Relaxed point defects in Cd2Mg2SeTe3 (Cm)

Each is one defect in a periodic cell, named by the atoms that it adds and removes. Nearby atoms may have rearranged, and its site needn't be the most stable one. Unless it was free, the lattice is the bulk crystal's, which may come from another functional.

One Se vacancy (Cd12Mg12Se5Te18, charge -2), relaxed in r2SCAN+rVV10:
47
Lattice="6.0762 -6.7554 7.6276 6.0762 6.7554 7.6276 -8.8236 -6.7554 7.6633" pbc="T T T"
Mg -1.109 -2.168 3.308
Te 1.747 -2.254 4.121
Te 2.082 2.372 4.258
Cd 2.606 -0.034 5.613
Cd 2.653 -4.416 5.721
Te -1.966 -2.379 6.129
Cd 6.01 -2.313 7.601
Cd 5.984 2.369 7.564
Cd -1.219 -4.534 7.832
Te 1.353 -0.087 8.145
Te -6.242 -6.731 8.297
Te 1.59 -4.758 8.33
Cd 5.61 -6.226 8.997
Mg 2.198 -2.336 9.546
Mg 2.168 2.191 9.521
Mg -5.203 -4.54 9.603
Mg 2.73 -7.166 9.749
Se 4.687 2.153 9.95
Se 4.714 -2.081 9.982
Se -2.675 -4.474 10.138
Mg 5.479 -4.312 11.037
Mg -2.097 -6.792 11.25
Mg 5.3 0.053 11.288
Mg -2.199 -2.205 11.428
Te 0.66 -6.833 11.752
Te 0.581 -2.242 11.828
Te 8.03 0.027 11.844
Te 0.56 2.21 11.814
Cd 1.265 -4.56 13.284
Cd 1.305 -9.051 13.362
Cd 8.895 -2.165 13.442
Cd 1.165 -0.005 13.467
Te 4.093 -4.573 13.601
Te -3.401 -6.748 13.743
Te -3.396 -11.398 13.832
Te 4.006 0.039 13.819
Te -3.281 -1.904 14.015
Cd 4.629 -6.814 15.269
Cd 4.613 -2.319 15.255
Te 0 -9.032 15.845
Te 0 -4.507 15.796
Te 7.386 -2.298 15.814
Mg 0.788 -6.753 17.216
Mg 0.757 -2.226 17.229
Se 3.331 -6.767 17.662
Se 3.311 -2.287 17.662
Mg 3.876 -4.518 18.942

One Te vacancy (Cd12Mg12Se6Te17, charge +2), relaxed in r2SCAN+rVV10:
47
Lattice="6.0762 -6.7554 7.6276 6.0762 6.7554 7.6276 -8.8236 -6.7554 7.6633" pbc="T T T"
Mg -0.803 -2.234 3.71
Te 1.959 -2.336 4.139
Te 1.958 2.329 4.137
Cd 1.979 -0.002 5.56
Cd 2.566 -4.531 5.784
Te -2.036 -2.189 6.201
Cd 5.99 -6.761 7.686
Cd -1.426 -4.459 7.681
Cd 6.216 -2.758 8.101
Cd 6.212 2.745 8.098
Te -6.121 -6.761 8.214
Te 1.416 -0.004 8.221
Te 1.343 -4.539 8.257
Mg -5.233 -4.53 9.547
Mg 2.232 -6.76 9.635
Mg 2.201 -2.29 9.556
Mg 2.199 2.282 9.555
Se 4.751 -6.76 10.078
Se -2.734 -4.478 10.063
Se 4.696 -2.259 10.155
Se 4.695 2.252 10.155
Mg -1.834 -6.76 10.678
Mg 5.273 -4.529 11.336
Mg -2.098 -2.261 11.307
Mg 5.327 -0.003 11.343
Te 0.602 -2.218 11.811
Te 8.037 -0.002 11.837
Te 0.598 2.211 11.809
Te 0.585 -6.758 11.886
Cd 1.275 -9.072 13.301
Cd 1.273 -4.445 13.299
Cd 8.644 -2.231 13.408
Cd 1.26 -0.002 13.377
Te -3.445 -11.223 13.789
Te 4.038 -4.569 13.826
Te -3.445 -2.296 13.789
Te 4.038 -0.002 13.825
Cd 4.651 -2.301 15.308
Cd 4.66 -6.756 15.478
Te 0.08 -8.976 15.835
Te 0.075 -4.544 15.831
Te 7.42 -2.225 15.881
Mg 0.842 -2.237 17.174
Mg 0.847 -6.758 17.296
Se 3.342 -2.286 17.689
Se 3.348 -6.76 17.792
Mg 3.975 -4.502 18.935

One Te vacancy (Cd12Mg12Se6Te17, charge -1, atomic moments summing to 0.5 μB), relaxed in r2SCAN+rVV10:
47
Lattice="6.0762 -6.7554 7.6276 6.0762 6.7554 7.6276 -8.8236 -6.7554 7.6633" pbc="T T T"
Mg -0.607 -2.231 3.692
Te 2.115 -1.998 4.415
Te 2.117 1.994 4.409
Cd 2.651 -4.454 5.645
Te -2.057 -2.219 6.151
Cd 3.718 0.013 6.258
Cd 5.629 -1.825 7.464
Cd 5.643 1.82 7.452
Cd 6.003 -6.758 7.685
Cd -1.392 -4.462 7.707
Cd -1.288 0 7.741
Te -6.097 -6.762 8.247
Te 1.401 -4.504 8.209
Te 1.515 0.001 8.209
Mg 2.214 -6.758 9.611
Mg -5.419 -4.449 9.636
Mg 2.249 -2.257 9.634
Mg 2.253 2.253 9.644
Se -2.825 -4.46 10.038
Se 4.744 -6.757 10.098
Se 4.77 -2.279 10.121
Se 4.775 2.276 10.118
Mg -2.037 -6.762 10.845
Mg 5.469 -4.532 11.314
Mg -2.199 -2.22 11.324
Mg 5.302 0.001 11.288
Te 0.545 -2.269 11.838
Te 8.035 -0.006 11.833
Te 0.544 2.257 11.844
Te 0.512 -6.761 11.873
Cd 8.731 -2.311 13.278
Cd 1.188 -4.48 13.449
Cd 1.218 -0.007 13.371
Cd 1.187 -9.039 13.454
Te -3.397 -11.208 13.844
Te 4.02 -4.542 13.774
Te -3.393 -2.305 13.838
Te 4.027 -0.008 13.827
Cd 4.687 -2.308 15.341
Te -0.268 -8.97 15.836
Te -0.265 -4.553 15.834
Te 7.479 -2.259 15.839
Mg 0.76 -6.762 17.166
Mg 0.652 -2.319 17.27
Se 3.315 -6.758 17.657
Se 3.249 -2.309 17.667
Mg 3.875 -4.547 18.959

One interstitial Se atom (Cd12Mg12Se7Te18, charge -2), relaxed in r2SCAN+rVV10:
49
Lattice="6.0762 -6.7554 7.6276 6.0762 6.7554 7.6276 -8.8236 -6.7554 7.6633" pbc="T T T"
Cd 0.051 0.041 0.323
Mg -0.807 -2.253 3.666
Te 1.936 -2.249 4.137
Te 1.679 2.158 4.207
Cd 2.594 -4.511 5.649
Cd 2.595 0.011 5.654
Te -2.01 -2.253 6.187
Cd 5.892 -2.253 7.489
Cd -1.356 -4.598 7.636
Cd 6.128 2.211 7.945
Te 1.414 -4.483 8.181
Te 1.419 -0.023 8.188
Te -5.986 -6.605 8.363
Mg 2.147 -6.772 9.515
Mg 2.149 2.268 9.519
Mg 2.127 -2.257 9.628
Mg -5.173 -4.26 9.73
Se -2.534 -4.691 9.959
Se 4.652 -2.255 9.955
Se 4.605 -6.749 10.162
Se 4.607 2.244 10.16
Mg -2.117 -6.791 11.279
Mg 5.127 -4.465 11.263
Mg -2.189 -2.254 11.288
Mg 5.124 -0.042 11.259
Te 0.6 -6.747 11.798
Te 7.753 0.094 11.832
Te 0.603 2.235 11.803
Te 0.524 -2.257 11.892
Cd 8.769 -2.249 13.226
Cd 1.284 -9.01 13.29
Cd 1.138 -4.532 13.428
Cd 1.136 0.015 13.427
Te -3.446 -11.391 13.772
Te -3.445 -6.625 13.771
Te 3.937 -4.438 13.773
Te 3.935 -0.075 13.769
Te -3.257 -2.25 14.224
Cd 4.726 -6.669 15.273
Cd 4.633 -2.255 15.407
Te -0.191 -9.006 15.606
Te 7.431 -2.253 15.756
Te 0.091 -4.651 15.993
Mg 0.801 -2.25 17.17
Mg 0.906 -7 17.358
Se 3.543 -6.569 17.593
Se 3.31 -2.252 17.74
Se 1.47 -9.009 18.713
Mg 3.963 -4.466 18.908

One interstitial Te atom (Cd12Mg12Se6Te19, charge -2), loosely relaxed in r2SCAN+rVV10:
49
Lattice="6.0762 -6.7554 7.6276 6.0762 6.7554 7.6276 -8.8236 -6.7554 7.6633" pbc="T T T"
Mg -0.705 -2.089 3.726
Te 2.458 2.175 4.023
Te 2.042 -2.178 4.208
Cd 2.638 -4.543 5.601
Cd 2.895 -0.081 5.907
Te -2.168 -2.237 6.144
Te 0.546 1.028 6.938
Cd -1.332 -4.476 7.639
Cd 6.033 -6.681 7.776
Cd 5.786 2.333 7.796
Cd 5.901 -2.264 8.04
Te -6.042 -6.724 8.074
Te 1.453 -4.451 8.153
Te 3.073 -0.374 9.028
Mg 2.108 2.179 9.237
Mg -5.108 -4.431 9.314
Mg 2.294 -6.699 9.529
Se -2.645 -4.475 9.974
Mg 2.618 -2.776 10.059
Se 4.622 2.59 10.149
Se 4.791 -6.654 10.162
Se 5.153 -2.793 10.558
Mg 4.997 -0.043 10.991
Mg -2.154 -6.73 11.216
Mg -2.33 -2.208 11.24
Te 0.385 -2.18 11.64
Te 0.508 2.219 11.585
Te 0.564 -6.705 11.704
Te 7.805 0.03 11.729
Mg 5.72 -4.872 11.956
Cd 1.157 -9.052 13.129
Cd 8.624 -2.244 13.181
Cd 1.247 0.011 13.166
Cd 0.661 -4.385 13.313
Te 3.407 -4.314 13.726
Te 4.014 0.055 13.69
Te -3.414 -11.173 13.849
Te -3.122 -6.766 13.83
Te -3.467 -2.145 13.811
Cd 4.609 -2.261 15.237
Cd 4.103 -6.62 15.277
Te -0.015 -8.958 15.682
Te 7.424 -2.106 15.739
Te -0.221 -4.413 15.925
Mg 0.627 -6.725 17.182
Mg 0.801 -2.179 17.177
Se 3.313 -2.213 17.652
Se 3.119 -6.686 17.754
Mg 3.84 -4.442 18.918

One interstitial Te atom (Cd12Mg12Se6Te19, charge -1, atomic moments summing to 0.6 μB), loosely relaxed in r2SCAN+rVV10:
49
Lattice="6.0762 -6.7554 7.6276 6.0762 6.7554 7.6276 -8.8236 -6.7554 7.6633" pbc="T T T"
Mg -0.714 -2.111 3.72
Te 2.31 2.25 4.093
Te 2.022 -2.161 4.211
Cd 2.613 -4.524 5.601
Cd 2.924 -0.006 5.766
Te -2.182 -2.273 6.122
Te 0.555 0.927 7.219
Cd -1.408 -4.509 7.641
Cd 6.03 -6.67 7.747
Cd 5.898 2.342 7.759
Cd 5.919 -2.253 7.915
Te -6.064 -6.713 8.126
Te 1.38 -4.479 8.125
Te 2.986 -0.357 8.818
Mg -5.17 -4.432 9.391
Mg 2.167 2.249 9.359
Mg 2.29 -6.678 9.523
Mg 2.489 -2.731 9.937
Se -2.692 -4.485 9.998
Se 4.785 -6.674 10.134
Se 4.695 2.533 10.124
Se 5.029 -2.669 10.422
Mg 4.994 -0.01 10.977
Mg -2.099 -6.731 11.192
Mg -2.293 -2.241 11.266
Te 0.504 2.201 11.622
Te 0.607 -6.72 11.718
Te 0.425 -2.189 11.7
Te 7.781 0.047 11.734
Mg 5.616 -4.803 11.793
Cd 1.131 -9.068 13.161
Cd 8.642 -2.162 13.235
Cd 1.235 0.021 13.235
Cd 0.833 -4.423 13.303
Te 4.01 0.02 13.67
Te -3.438 -11.184 13.816
Te -3.1 -6.735 13.782
Te 3.615 -4.391 13.77
Te -3.459 -2.153 13.813
Cd 4.648 -2.229 15.276
Cd 4.084 -6.763 15.366
Te -0.028 -8.966 15.71
Te 7.45 -2.105 15.774
Te -0.118 -4.421 15.899
Mg 0.622 -6.739 17.21
Mg 0.811 -2.172 17.196
Se 3.328 -2.212 17.653
Se 3.107 -6.724 17.808
Mg 3.842 -4.451 18.9

Se in place of one Mg atom (Cd12Mg11Se7Te18, charge +2), loosely relaxed in r2SCAN+rVV10:
48
Lattice="6.0762 -6.7554 7.6276 6.0762 6.7554 7.6276 -8.8236 -6.7554 7.6633" pbc="T T T"
Cd 0.021 0 0.085
Mg -0.738 -2.301 3.673
Te 1.963 -2.275 4.254
Te 1.967 2.277 4.254
Cd 2.7 -4.575 5.664
Cd 2.701 0.001 5.696
Te -1.971 -2.227 6.193
Cd -1.644 -4.532 7.73
Cd 6.049 -2.25 7.715
Cd 6.052 2.248 7.716
Cd -1.378 0 7.815
Te 1.267 -4.552 8.184
Te 1.43 0.004 8.195
Te -6.044 -6.755 8.273
Se 2.072 -6.753 9.595
Mg -5.291 -4.467 9.618
Mg 2.241 -2.226 9.633
Mg 2.235 2.236 9.637
Se 4.859 -6.756 10.114
Se -2.77 -4.48 10.116
Se 4.741 -2.259 10.062
Se 4.739 2.259 10.06
Mg -2.275 -6.755 11.229
Mg 5.298 0.001 11.241
Mg 5.343 -4.457 11.299
Mg -2.16 -2.24 11.318
Te 0.569 -2.248 11.815
Te 8.017 0.004 11.761
Te 0.569 2.247 11.822
Te 0.522 -6.754 11.862
Cd 8.782 -2.177 13.288
Cd 1.34 -9.106 13.381
Cd 1.347 -4.4 13.378
Cd 1.21 -0.002 13.375
Te 4.015 0.002 13.745
Te -3.389 -11.267 13.84
Te -3.336 -6.758 13.798
Te 4.112 -4.527 13.819
Te -3.386 -2.245 13.84
Cd 4.433 -2.219 15.356
Te 0.017 -8.984 15.82
Te 0.02 -4.523 15.819
Te 7.344 -2.199 15.808
Mg 0.866 -6.754 17.201
Mg 0.785 -2.287 17.249
Se 3.361 -6.755 17.745
Se 3.307 -2.275 17.743
Mg 3.918 -4.515 18.946

Se in place of one Mg atom (Cd12Mg11Se7Te18, charge -2), relaxed in r2SCAN+rVV10:
48
Lattice="6.0762 -6.7554 7.6276 6.0762 6.7554 7.6276 -8.8236 -6.7554 7.6633" pbc="T T T"
Cd 0.05 -0.06 0.166
Mg -0.827 -2.236 3.74
Te 2.023 2.248 4.216
Te 1.875 -2.242 4.254
Cd 2.665 -4.469 5.772
Cd 2.687 -0.019 5.791
Te -2.076 -2.15 6.244
Cd 6.027 2.187 7.706
Cd 6.002 -2.203 7.782
Cd -1.444 -4.347 7.92
Te -5.978 -6.74 8.312
Te 1.397 -4.452 8.266
Te 1.349 0.05 8.269
Mg -5.111 -4.441 9.635
Mg 2.138 2.318 9.629
Mg 2.206 -2.204 9.654
Mg 2.172 -6.665 9.774
Se 4.734 -6.768 10.097
Se 4.675 2.315 10.068
Se -2.672 -4.428 10.202
Se 4.73 -2.218 10.161
Se -2.971 -8.491 11.203
Mg 5.398 -4.525 11.223
Mg -2.116 -2.205 11.252
Mg 5.328 0.093 11.254
Te 0.361 -6.66 11.813
Te 8.053 0.042 11.832
Te 0.61 -2.194 11.908
Te 0.543 2.362 11.896
Cd 1.202 -8.788 13.336
Cd 8.848 -2.225 13.296
Cd 1.231 -4.557 13.371
Cd 1.252 0.083 13.388
Te 4.089 -4.512 13.65
Te 4.075 0.242 13.741
Te -3.379 -6.791 13.819
Te -3.294 -2.253 13.815
Te -3.385 -11.315 13.96
Cd 4.998 -2.096 14.896
Cd 4.611 -6.627 15.461
Te 7.626 -2.141 15.822
Te 0.001 -8.98 15.891
Te -0.042 -4.42 15.903
Se 3.391 -3.051 16.74
Mg 0.836 -6.693 17.209
Mg 0.972 -2.202 17.412
Se 3.332 -6.685 17.823
Mg 3.863 -4.3 18.997

Se in place of one Mg atom (Cd12Mg11Se7Te18, charge -4), loosely relaxed in r2SCAN+rVV10:
48
Lattice="6.0762 -6.7554 7.6276 6.0762 6.7554 7.6276 -8.8236 -6.7554 7.6633" pbc="T T T"
Mg -0.749 -2.228 3.656
Te 1.994 -2.184 4.129
Te 1.995 2.171 4.131
Cd 2.503 -4.429 5.704
Cd 2.697 -0.008 5.817
Te -1.924 -2.28 6.169
Cd 5.566 -6.762 7.707
Cd -1.531 -4.714 7.953
Te -6.649 -6.759 8.252
Te 1.348 -4.496 8.29
Te 1.399 -0.004 8.318
Se -3.283 -6.752 9.078
Mg -4.986 -4.803 9.547
Mg 2.175 -2.263 9.743
Mg 2.177 2.256 9.741
Mg 2.006 -6.757 9.791
Se -2.857 -3.463 9.812
Se 4.742 -2.298 10.014
Se 4.745 2.291 10.009
Se 4.532 -6.758 10.169
Mg 5.468 -0.004 11.021
Mg 5.327 -4.535 11.288
Mg -1.902 -2.096 11.579
Te 8.152 -0.007 11.789
Te 0.286 -6.752 11.901
Te 0.805 -2.157 12.161
Te 0.806 2.156 12.16
Cd 8.589 -2.339 13.328
Cd 1.33 -8.837 13.424
Cd 1.337 -4.672 13.428
Te 4.438 0.004 13.522
Te -3.355 -6.762 13.624
Te 4.156 -4.469 13.8
Te -3.534 -11.19 13.856
Te -3.527 -2.336 13.856
Cd 1.598 -0.001 14.01
Cd -2.724 -8.876 15.308
Cd -2.713 -4.649 15.305
Cd 4.637 -6.752 15.432
Cd 4.558 -2.023 15.588
Te 0.001 -9.058 15.929
Te 0.01 -4.463 15.933
Te 7.434 -2.264 15.916
Mg 1.039 -6.764 17.224
Mg 1.097 -1.955 17.176
Se 3.234 -3.28 17.444
Se 3.533 -6.751 17.901
Mg 4.176 -4.655 19.212

Se in place of one Mg atom (Cd12Mg11Se7Te18, charge -1, atomic moments summing to 0.6 μB), relaxed in r2SCAN+rVV10:
48
Lattice="6.0762 -6.7554 7.6276 6.0762 6.7554 7.6276 -8.8236 -6.7554 7.6633" pbc="T T T"
Cd -0.006 -0.029 0.134
Mg -0.74 -2.215 3.692
Te 2.005 -2.22 4.216
Te 1.979 2.255 4.196
Cd 2.651 -4.481 5.764
Cd 2.705 0.032 5.773
Te -2.015 -2.167 6.196
Cd 6.052 2.285 7.742
Cd 6.029 -2.201 7.837
Cd -1.468 -4.364 7.902
Te 1.373 -4.462 8.249
Te 1.371 0.036 8.244
Te -6.024 -6.68 8.283
Mg -5.117 -4.417 9.648
Mg 2.211 -2.219 9.63
Mg 2.181 2.294 9.609
Mg 2.1 -6.735 9.654
Se 4.67 -6.782 10.065
Se 4.708 2.321 10.085
Se -2.674 -4.428 10.196
Se 4.721 -2.234 10.184
Mg 5.338 -4.554 11.238
Mg -2.147 -2.201 11.239
Mg 5.324 0.079 11.265
Se -2.601 -8.19 11.401
Te 0.321 -6.783 11.801
Te 8.049 0.047 11.823
Te 0.581 -2.197 11.863
Te 0.612 2.312 11.891
Cd 1.093 -4.546 13.317
Cd 8.79 -2.228 13.297
Cd 1.26 -8.885 13.371
Cd 1.272 0.028 13.396
Te 3.956 -4.6 13.655
Te -3.342 -2.231 13.8
Te 4.077 0.193 13.762
Te -3.394 -11.248 13.936
Te -3.37 -6.75 13.919
Cd 4.855 -2.221 14.857
Cd 4.635 -6.675 15.465
Te 7.503 -2.226 15.788
Te 0.027 -8.953 15.897
Te -0.011 -4.412 15.891
Se 3.379 -2.914 17.012
Mg 0.862 -6.675 17.229
Mg 0.953 -2.142 17.288
Se 3.358 -6.673 17.815
Mg 3.96 -4.358 19.057

Se in place of one Mg atom (Cd12Mg11Se7Te18, charge -3, atomic moments summing to 0.6 μB), loosely relaxed in r2SCAN+rVV10:
48
Lattice="6.0762 -6.7554 7.6276 6.0762 6.7554 7.6276 -8.8236 -6.7554 7.6633" pbc="T T T"
Mg -0.74 -2.246 3.673
Te 1.988 -2.166 4.153
Te 1.988 2.166 4.154
Cd 2.581 -4.414 5.691
Cd 2.812 0 5.799
Te -1.99 -2.291 6.177
Cd 5.384 -6.757 7.721
Cd 6.109 -2.158 7.691
Cd -1.349 -0.003 7.692
Cd 6.105 2.152 7.686
Cd -1.454 -4.502 7.947
Te -6.76 -6.755 8.165
Te 1.427 -4.474 8.261
Te 1.439 0 8.262
Se -3.876 -6.761 8.911
Mg -5.028 -4.622 9.62
Mg 2.239 -2.245 9.698
Mg 2.239 2.246 9.693
Mg 1.989 -6.757 9.775
Se 4.789 -2.26 10.077
Se 4.789 2.259 10.074
Se 4.512 -6.757 10.231
Se -2.567 -4.085 10.265
Mg 5.446 0 11.234
Mg 5.335 -4.513 11.305
Mg -1.933 -2.034 11.441
Te 8.162 0 11.81
Te 0.245 -6.759 11.853
Te 0.782 -2.149 12.057
Te 0.785 2.142 12.052
Cd 1.267 -8.861 13.319
Cd 1.263 -4.657 13.32
Cd 8.658 -2.34 13.318
Te -3.256 -6.76 13.688
Te -3.466 -11.204 13.826
Te 4.083 -4.471 13.809
Te -3.466 -2.309 13.825
Cd 1.464 -0.002 13.818
Te 4.396 -0.004 13.77
Cd 4.618 -2.258 15.579
Te 0.082 -9.075 15.894
Te 0.077 -4.438 15.893
Te 7.502 -2.28 15.886
Mg 0.918 -6.756 17.177
Mg 1.047 -2.14 17.249
Se 3.437 -6.758 17.69
Se 3.507 -2.678 17.896
Mg 4.145 -4.729 19.07

Te in place of one Mg atom (Cd12Mg11Se6Te19, charge +2), loosely relaxed in r2SCAN+rVV10:
48
Lattice="6.0762 -6.7554 7.6276 6.0762 6.7554 7.6276 -8.8236 -6.7554 7.6633" pbc="T T T"
Mg -0.696 -2.313 3.684
Te 1.994 -2.26 4.252
Te 1.995 2.263 4.254
Cd 2.725 -4.559 5.641
Cd 2.684 0.001 5.73
Te -2.007 -2.208 6.161
Cd -8.732 -6.75 7.724
Cd -1.675 -4.509 7.705
Cd 6.044 -2.248 7.723
Cd 6.047 2.249 7.727
Te 1.234 -4.438 8.115
Te 1.395 0.001 8.207
Te -5.988 -6.754 8.25
Te 2.111 -6.755 9.616
Mg -5.283 -4.471 9.616
Mg 2.241 -2.208 9.638
Mg 2.237 2.214 9.638
Se 5.011 -6.755 10.124
Se -2.767 -4.474 10.108
Se 4.741 -2.259 10.069
Se 4.738 2.259 10.071
Mg -2.34 -6.755 11.236
Mg 5.312 0 11.241
Mg 5.382 -4.443 11.312
Mg -2.159 -2.239 11.316
Te 0.567 -2.254 11.814
Te 8.024 0.001 11.776
Te 0.566 2.251 11.818
Te 0.4 -6.755 11.972
Cd 8.812 -2.194 13.266
Cd 1.238 -0.002 13.342
Cd 1.298 -9.108 13.402
Cd 1.298 -4.4 13.402
Te 4.035 0 13.742
Te -3.371 -11.265 13.844
Te -3.362 -6.754 13.82
Te 4.07 -4.544 13.787
Te -3.365 -2.243 13.848
Cd 4.404 -2.245 15.331
Cd 4.667 -6.754 15.433
Te 7.314 -2.315 15.737
Te 0.004 -8.989 15.849
Te 0.006 -4.52 15.85
Mg 0.86 -6.755 17.212
Mg 0.794 -2.282 17.244
Se 3.355 -6.755 17.747
Se 3.311 -2.28 17.734
Mg 3.917 -4.516 18.944

Te in place of one Mg atom (Cd12Mg11Se6Te19, charge +1, atomic moments summing to 0.6 μB), loosely relaxed in r2SCAN+rVV10:
48
Lattice="6.0762 -6.7554 7.6276 6.0762 6.7554 7.6276 -8.8236 -6.7554 7.6633" pbc="T T T"
Mg -0.702 -2.363 3.65
Te 1.989 -2.263 4.258
Te 1.985 2.278 4.264
Cd 2.708 -4.594 5.618
Cd 2.631 0.008 5.75
Te -2.031 -2.223 6.126
Cd -1.663 -4.544 7.654
Cd 6.028 -2.27 7.705
Cd 6.029 2.242 7.697
Te 1.211 -4.352 8.05
Te -5.972 -6.759 8.223
Te 1.372 0.045 8.231
Mg -5.295 -4.486 9.631
Mg 2.206 -2.21 9.593
Mg 2.205 2.308 9.588
Te 2.311 -6.187 9.984
Se 4.717 -2.302 10.048
Se 4.72 2.215 10.044
Se 5.107 -6.823 10.068
Se -2.767 -4.501 10.067
Mg -2.328 -6.78 11.224
Mg 5.303 -0.035 11.218
Mg 5.368 -4.513 11.283
Mg -2.161 -2.26 11.273
Te 0.56 -2.293 11.81
Te 8.015 -0.061 11.786
Te 0.566 2.22 11.814
Te 0.345 -6.737 12.064
Cd 1.262 -0.037 13.313
Cd 1.265 -9.112 13.38
Cd 8.705 -2.22 13.42
Cd 1.243 -4.421 13.473
Te 4.047 -0.06 13.728
Te -3.373 -11.291 13.812
Te -3.401 -6.775 13.805
Te 4.041 -4.533 13.769
Te -3.4 -2.281 13.782
Cd 4.641 -2.279 15.35
Cd -2.633 -0.054 15.273
Cd 4.664 -6.753 15.381
Te -0.009 -9.009 15.85
Te -0.03 -4.507 15.929
Te 7.427 -2.145 15.907
Mg 0.841 -6.777 17.225
Mg 0.809 -2.259 17.262
Se 3.349 -6.767 17.712
Se 3.33 -2.292 17.693
Mg 3.921 -4.52 18.913

Mg in place of one Se atom (Cd12Mg13Se5Te18, charge +2), relaxed in r2SCAN+rVV10:
48
Lattice="6.0762 -6.7554 7.6276 6.0762 6.7554 7.6276 -8.8236 -6.7554 7.6633" pbc="T T T"
Mg 0.767 0.003 2.697
Mg -0.655 -3.066 4.13
Te 1.948 -2.179 4.132
Te 1.949 2.185 4.134
Cd 2.634 -4.61 5.687
Cd 2.716 0.004 5.854
Te -2.109 -2.26 6.259
Cd 6.026 -2.307 7.613
Cd 6.027 2.309 7.615
Cd -1.454 -4.547 7.806
Cd -1.397 -0.001 7.791
Te -6.276 -6.754 8.142
Cd 5.214 -6.748 8.071
Te 1.37 -4.542 8.163
Te 1.359 -0.002 8.237
Mg -5.216 -4.552 9.443
Mg 2.4 -6.755 9.493
Mg 2.109 -2.296 9.577
Mg 2.106 2.295 9.577
Se 4.64 -2.171 9.95
Se 4.639 2.17 9.949
Se -2.762 -4.517 10.125
Mg 5.15 0 11.205
Mg -2.067 -6.756 11.261
Mg -2.219 -2.224 11.277
Te 0.707 -6.754 11.721
Te 7.894 -0.002 11.715
Mg 5.423 -3.688 11.76
Te 0.502 -2.271 11.813
Te 0.501 2.274 11.815
Cd 1.171 -8.992 13.324
Cd 1.169 -4.515 13.323
Cd 8.718 -2.144 13.319
Cd 1.196 0.001 13.26
Te -3.456 -11.345 13.804
Te -3.343 -6.755 13.769
Te -3.451 -2.158 13.807
Te 3.974 0 13.787
Te 3.967 -4.498 13.885
Cd 4.621 -2.211 15.431
Te -0.037 -9.024 15.833
Te -0.036 -4.487 15.835
Te 7.446 -2.212 15.789
Mg 0.86 -2.202 17.071
Mg 0.778 -6.756 17.163
Se 3.279 -6.755 17.691
Se 3.314 -2.237 17.751
Mg 3.857 -4.529 18.904

Mg in place of one Se atom (Cd12Mg13Se5Te18, charge +4), relaxed in r2SCAN+rVV10:
48
Lattice="6.0762 -6.7554 7.6276 6.0762 6.7554 7.6276 -8.8236 -6.7554 7.6633" pbc="T T T"
Mg 1.371 0.008 2.834
Te 1.976 -2.242 4.219
Te 1.975 2.258 4.217
Mg -0.623 -3.151 4.296
Cd 2.666 -4.771 5.764
Cd 2.635 0.012 5.951
Te -2.173 -2.145 6.246
Cd -1.591 -4.452 7.725
Cd 6.048 -2.18 7.782
Cd 6.049 2.182 7.782
Cd -1.398 -0.005 7.906
Te 1.251 -4.389 8.093
Te -6.07 -6.75 8.157
Te 1.336 0 8.337
Mg 1.355 -6.758 9.355
Mg -5.226 -4.396 9.497
Mg 2.109 -2.287 9.651
Mg 2.11 2.284 9.657
Se 4.627 -2.216 10.036
Se 4.629 2.211 10.036
Se -2.786 -4.559 10.079
Mg -2.224 -2.309 11.198
Mg 5.137 -0.003 11.196
Mg -2.235 -6.757 11.332
Te 7.898 0.006 11.677
Te 0.461 -2.275 11.841
Te 0.463 2.272 11.847
Te 0.468 -6.759 11.875
Mg 5.446 -3.61 11.924
Cd 1.377 -0.003 13.095
Cd 1.147 -9.022 13.329
Cd 1.146 -4.491 13.323
Cd 8.744 -1.964 13.399
Te -3.451 -11.072 13.727
Te -3.453 -2.432 13.731
Te -3.443 -6.755 13.84
Te 4.055 -0.007 13.785
Te 3.902 -4.619 13.871
Cd -2.466 0.005 14.412
Cd 4.485 -2.316 15.352
Te 7.328 -2.372 15.722
Te -0.033 -8.958 15.838
Te -0.035 -4.541 15.836
Mg 0.847 -2.351 17.126
Mg 0.848 -6.749 17.19
Se 3.289 -2.197 17.704
Se 3.3 -6.755 17.801
Mg 3.856 -4.446 18.823

Mg in place of one Se atom (Cd12Mg13Se5Te18, charge -2), relaxed in r2SCAN+rVV10:
48
Lattice="6.0762 -6.7554 7.6276 6.0762 6.7554 7.6276 -8.8236 -6.7554 7.6633" pbc="T T T"
Mg -0.027 0.007 2.899
Mg -1.392 -2.398 3.629
Te 1.739 -2.199 4.091
Te 1.741 2.204 4.096
Cd 2.65 0.002 5.633
Cd 2.591 -4.429 5.715
Te -2.017 -2.429 6.394
Cd 6.015 -2.338 7.667
Cd 6.014 2.333 7.662
Cd 5.558 -6.769 7.88
Cd -1.179 -4.632 7.921
Te -6.124 -6.754 8.132
Te 1.35 0.001 8.127
Te 1.62 -4.704 8.327
Mg 2.182 -2.264 9.485
Mg 2.179 2.267 9.487
Mg -5.253 -4.586 9.598
Mg 3.236 -6.753 10.008
Se 4.681 -2.096 9.993
Se 4.679 2.1 9.989
Se -2.723 -8.935 10.138
Se -2.719 -4.578 10.138
Mg -2.104 -2.277 11.225
Mg 4.682 -4.352 11.265
Mg 5.333 0.004 11.28
Mg -2.016 -6.757 11.384
Te 0.749 -6.76 11.786
Te 0.631 -2.251 11.807
Te 8.047 0.007 11.824
Te 0.63 2.255 11.808
Cd 8.661 -2.316 13.344
Cd 1.292 -8.991 13.387
Cd 1.288 -4.523 13.376
Cd 1.352 0.002 13.365
Te -3.42 -2.266 13.647
Te -3.415 -11.256 13.656
Te -3.396 -6.76 13.816
Te 4.142 0.003 13.82
Te 4.051 -4.329 14.025
Cd 4.619 -6.757 15.293
Cd 4.891 -2.123 15.546
Te -0.009 -9.035 15.879
Te -0.01 -4.472 15.869
Te 7.688 -2.049 15.954
Mg 0.822 -6.751 17.217
Mg 0.821 -2.169 17.22
Se 3.353 -6.755 17.693
Mg 3.969 -4.477 18.859
